Relaxed crystal structures

LiNd5S8 (I-4), relaxed in HSE06:
{"group": "I-4", "cell": {"a": 8.503, "c": 8.586}, "sites": [["Li", "2a", 0, 0, 0], ["Nd", "2c", 0, 0.5, 0.25], ["Nd", "8g", 0.1301, 0.2524, 0.6291], ["S", "8g", 0.0714, 0.3194, 0.9526], ["S", "8g", 0.0756, 0.1806, 0.312]]}

BaNd2S4 (Pnma), relaxed in HSE06:
{"group": "Pnma", "cell": {"a": 12.355, "b": 4.185, "c": 14.906}, "sites": [["Ba", "4c", 0.2472, 0.25, 0.1588], ["Nd", "4c", 0.0751, 0.25, 0.8952], ["Nd", "4c", 0.0786, 0.25, 0.393], ["S", "4c", 0.0769, 0.25, 0.5808], ["S", "4c", 0.2879, 0.25, 0.8242], ["S", "4c", 0.3674, 0.25, 0.5207], ["S", "4c", 0.4852, 0.25, 0.2825]]}

NdCuS2 (P21/c), relaxed in HSE06:
{"group": "P2_1/c", "cell": {"a": 6.56, "b": 7.19, "c": 6.854, "beta": 98.29}, "sites": [["Nd", "4e", 0.193, 0.0512, 0.3024], ["Cu", "4e", 0.4154, 0.6583, 0.4407], ["S", "4e", 0.0813, 0.7269, 0.499], ["S", "4e", 0.4135, 0.1153, 0.7224]]}

CsNd2CuS4 (Cmcm), relaxed in HSE06:
{"group": "Cmcm", "cell": {"a": 4.126, "b": 14.38, "c": 14.161}, "sites": [["Cs", "4c", 0, 0.1049, 0.25], ["Nd", "8f", 0, 0.3658, 0.0606], ["Cu", "4c", 0, 0.8322, 0.25], ["S", "4a", 0, 0, 0], ["S", "4c", 0, 0.4169, 0.25], ["S", "8f", 0, 0.2566, 0.6087]]}

Nd3AgSiS7 (P63), relaxed in HSE06:
{"group": "P6_3", "cell": {"a": 10.309, "c": 5.742}, "sites": [["Ag", "2a", 0, 0, 0], ["Nd", "6c", 0.1224, 0.3596, 0.4541], ["Si", "2b", "1/3", "2/3", 0.8653], ["S", "2b", "1/3", "2/3", 0.231], ["S", "6c", 0.0898, 0.2676, 0.9675], ["S", "6c", 0.1166, 0.5922, 0.7197]]}

NdSmS3 (Pnma), relaxed in HSE06:
{"group": "Pnma", "cell": {"a": 7.443, "b": 4.021, "c": 15.521}, "sites": [["Nd", "4c", 0.1443, 0.25, 0.203], ["Sm", "4c", 0.2664, 0.25, 0.9562], ["S", "4c", 0.0104, 0.25, 0.3925], ["S", "4c", 0.147, 0.25, 0.7822], ["S", "4c", 0.3748, 0.25, 0.5655]]}

BaNd2S4 (I-42d), relaxed in HSE06:
{"group": "I-42d", "cell": {"a": 8.825, "c": 8.826}, "sites": [["Ba", "4a", 0, 0, 0], ["Nd", "8d", 0.3799, 0.25, 0.125], ["S", "16e", 0.0764, 0.3311, 0.9349]]}
